Relaxed point defects in SrLaTiAlO6 (R3)

Each is one defect in a periodic cell, named by the atoms that it adds and removes. Nearby atoms may have rearranged, and its site needn't be the most stable one. Unless it was free, the lattice is the bulk crystal's, which may come from another functional.

One O vacancy (Al8La8O47Sr8Ti8, charge +2), loosely relaxed in r2SCAN:
79
Lattice="-5.4441 3.1431 8.86 -5.4441 -3.1431 -8.86 0 -6.2863 8.86" pbc="T T T"
Sr -5.367 -3.141 -5.539
O -6.736 -2.296 -3.381
O -5.582 -4.709 -3.29
O -4.02 -2.502 -3.313
Al -5.436 -3.147 -2.223
Sr -5.425 -6.287 -1.11
O -4.139 -4.031 -1.145
O -6.822 -3.815 -1.096
Sr -8.153 -1.581 -1.067
O -5.301 -1.591 -1.115
Sr -2.716 -1.577 -1.115
O -5.583 -7.844 1.11
O -4.026 -5.68 1.099
O -6.728 -5.405 1.127
La -5.489 -3.199 1.07
O -2.96 -3.158 1.117
O -8.33 -3.131 1.125
O -6.725 -0.964 1.116
O -9.423 -0.676 1.115
O -1.329 -0.897 1.185
O -3.919 -0.533 1.288
Al -2.751 -1.716 2.116
Al -5.44 -6.304 2.209
Al -8.159 -1.575 2.211
O -6.884 -7.1 3.26
O -4.162 -7.143 3.327
Sr -8.166 -4.683 3.306
O -5.332 -4.73 3.282
Sr -2.727 -4.727 3.309
O -6.869 -2.448 3.295
O -1.475 -2.287 3.348
O -9.559 -2.249 3.308
O -8.068 -0.016 3.292
Sr -5.516 -0.004 3.32
O -4.056 -2.124 3.402
Ti -10.867 -3.124 4.425
Ti -5.461 -3.134 4.43
Ti -8.162 1.562 4.414
Ti -8.2 -7.708 4.537
O -3.976 0.516 5.413
O -6.749 -4.132 5.522
O -1.333 -4.054 5.533
La -8.17 -1.564 5.542
O -8.381 -6.26 5.575
La -5.364 -6.255 5.569
O -2.864 -6.271 5.564
O -9.436 -3.801 5.555
O -4.011 -3.841 5.563
La -2.698 -1.662 5.609
O -5.66 -1.586 5.586
O -6.697 0.91 5.553
Al -2.728 -4.722 6.645
Al -5.442 -0.013 6.628
Al -8.16 -4.692 6.659
O -6.866 -5.617 7.722
O -1.417 -5.587 7.719
O -8.016 -3.164 7.721
O -2.608 -3.167 7.731
O -4.141 -0.869 7.716
O -5.298 1.558 7.708
O -9.545 -5.377 7.758
O -4.1 -5.4 7.765
Sr -5.454 -3.147 7.753
O -6.828 -0.648 7.78
Ti -8.162 -1.597 8.835
Ti -10.868 -6.283 8.86
Ti -5.452 -6.273 8.876
Ti -2.734 -1.557 8.859
La -2.705 -4.646 9.884
La -5.422 -0.017 9.937
La -8.179 -4.705 9.957
O -5.659 -4.681 9.962
O -4.039 -2.497 9.969
O -6.715 -2.206 9.999
Al -5.451 -3.149 11.069
O -4.114 -4.119 12.114
O -6.825 -3.808 12.192
O -5.331 -1.588 12.173
La -5.565 -3.093 14.421

One O vacancy (Al8La8O47Sr8Ti8), relaxed in r2SCAN:
79
Lattice="-5.4441 3.1431 8.86 -5.4441 -3.1431 -8.86 0 -6.2863 8.86" pbc="T T T"
Sr -5.435 -3.147 -5.537
Ti -5.443 -6.285 -4.43
O -5.626 -4.698 -3.298
O -4.009 -2.537 -3.316
O -6.702 -2.243 -3.335
Al -5.44 -3.145 -2.218
Sr -5.448 -6.279 -1.107
O -4.161 -4.029 -1.12
O -6.839 -3.786 -1.1
Sr -8.17 -1.573 -1.111
O -5.302 -1.581 -1.144
Sr -2.722 -1.57 -1.11
Ti -5.445 -9.418 -0.001
O -5.636 -7.834 1.136
O -4.009 -5.682 1.111
O -6.7 -5.349 1.136
O -8.367 -3.127 1.126
La -5.452 -3.148 1.099
O -2.929 -3.121 1.131
O -6.736 -0.975 1.109
O -1.309 -0.932 1.141
O -9.422 -0.643 1.129
O -3.981 -0.625 1.162
Al -5.437 -6.286 2.211
Al -8.165 -1.575 2.213
Al -2.73 -1.598 2.198
O -4.158 -7.176 3.306
O -6.847 -6.97 3.318
Sr -8.165 -4.71 3.322
O -5.297 -4.737 3.298
Sr -2.717 -4.718 3.324
O -6.885 -2.469 3.301
O -1.439 -2.438 3.303
O -9.565 -2.228 3.322
O -4.115 -2.198 3.342
O -8.023 -0.019 3.299
Sr -5.449 0.002 3.326
Ti -8.153 -7.829 4.427
Ti -5.442 -3.142 4.429
Ti -8.163 1.564 4.419
La -5.415 -6.275 5.544
O -6.738 -4.14 5.535
O -1.295 -4.107 5.539
La -8.173 -1.571 5.534
La -2.718 -1.556 5.538
O -4.018 0.566 5.507
O -8.431 -6.268 5.593
O -2.918 -6.268 5.558
O -9.416 -3.767 5.567
O -3.985 -3.795 5.561
O -5.671 -1.572 5.571
O -6.701 0.93 5.563
Al -2.718 -4.71 6.645
Al -5.442 -0.003 6.64
Al -8.17 -4.708 6.651
O -6.892 -5.612 7.731
O -1.433 -5.613 7.717
O -2.575 -3.164 7.738
O -8.009 -3.15 7.733
O -4.161 -0.89 7.727
O -5.299 1.547 7.734
O -4.121 -5.372 7.754
O -9.567 -5.343 7.777
Sr -5.437 -3.141 7.752
O -6.841 -0.642 7.769
Ti -2.726 -1.574 8.85
Ti -5.449 -6.281 8.858
Ti -8.161 -1.571 8.853
La -8.174 -4.714 9.957
O -5.667 -4.688 9.972
La -2.723 -4.702 9.957
O -4.027 -2.519 9.965
O -6.701 -2.193 10.003
La -5.434 0.009 9.959
Al -5.441 -3.145 11.071
O -4.129 -4.08 12.102
O -6.829 -3.799 12.194
O -5.29 -1.607 12.18
La -5.457 -3.142 14.402

One O vacancy (Al8La8O47Sr8Ti8, charge +1, atomic moments summing to 0.5 μB), loosely relaxed in r2SCAN:
79
Lattice="-5.4441 3.1431 8.86 -5.4441 -3.1431 -8.86 0 -6.2863 8.86" pbc="T T T"
Sr -5.415 -3.15 -5.54
O -5.634 -4.71 -3.302
O -4.032 -2.527 -3.339
O -6.73 -2.266 -3.33
Al -5.438 -3.154 -2.224
O -4.134 -4.045 -1.163
Sr -5.444 -6.292 -1.114
O -6.814 -3.801 -1.078
Sr -8.164 -1.582 -1.096
O -5.284 -1.595 -1.13
Sr -2.717 -1.582 -1.119
Ti -5.448 -0.002 0
O -5.636 -7.858 1.14
O -4.031 -5.702 1.074
O -6.725 -5.391 1.135
La -5.479 -3.179 1.079
O -2.972 -3.155 1.123
O -8.356 -3.141 1.129
O -6.748 -0.971 1.088
O -1.337 -0.929 1.136
O -9.442 -0.679 1.13
O -3.965 -0.597 1.224
Al -2.741 -1.679 2.144
Al -5.437 -6.297 2.207
Al -8.163 -1.58 2.208
O -4.14 -7.156 3.296
O -6.832 -6.982 3.34
Sr -8.162 -4.703 3.311
O -5.289 -4.71 3.259
Sr -2.716 -4.732 3.313
O -6.856 -2.453 3.279
O -1.433 -2.399 3.287
O -9.54 -2.241 3.34
O -8.038 -0.014 3.28
Sr -5.479 -0.007 3.317
O -4.055 -2.145 3.403
Ti -10.877 -3.145 4.424
Ti -5.446 -3.145 4.424
Ti -8.165 1.554 4.413
Ti -8.174 -7.775 4.48
La -5.395 -6.28 5.547
O -6.754 -4.144 5.497
O -1.322 -4.094 5.516
La -8.174 -1.574 5.535
O -4.014 0.544 5.455
O -8.43 -6.275 5.581
O -2.896 -6.282 5.564
O -9.439 -3.794 5.575
O -4.011 -3.836 5.565
O -5.673 -1.59 5.583
La -2.715 -1.614 5.564
O -6.716 0.898 5.564
Al -8.163 -4.709 6.649
Al -2.722 -4.722 6.641
Al -5.442 -0.014 6.631
O -6.858 -5.624 7.695
O -1.408 -5.6 7.702
O -7.991 -3.16 7.713
Sr -5.436 -3.151 7.748
O -2.585 -3.163 7.719
O -4.135 -0.876 7.707
O -5.295 1.556 7.71
O -9.537 -5.357 7.798
O -4.093 -5.389 7.777
O -6.816 -0.646 7.797
Ti -8.161 -1.596 8.838
Ti -2.729 -1.579 8.849
Ti -10.879 -6.286 8.857
La -2.715 -4.684 9.922
O -4.046 -2.516 9.947
La -5.429 -0.014 9.948
La -8.176 -4.722 9.953
O -5.675 -4.695 9.964
O -6.722 -2.215 10.013
Al -5.444 -3.157 11.066
O -4.1 -4.108 12.078
O -6.804 -3.809 12.216
O -5.292 -1.604 12.169
La -5.516 -3.133 14.407
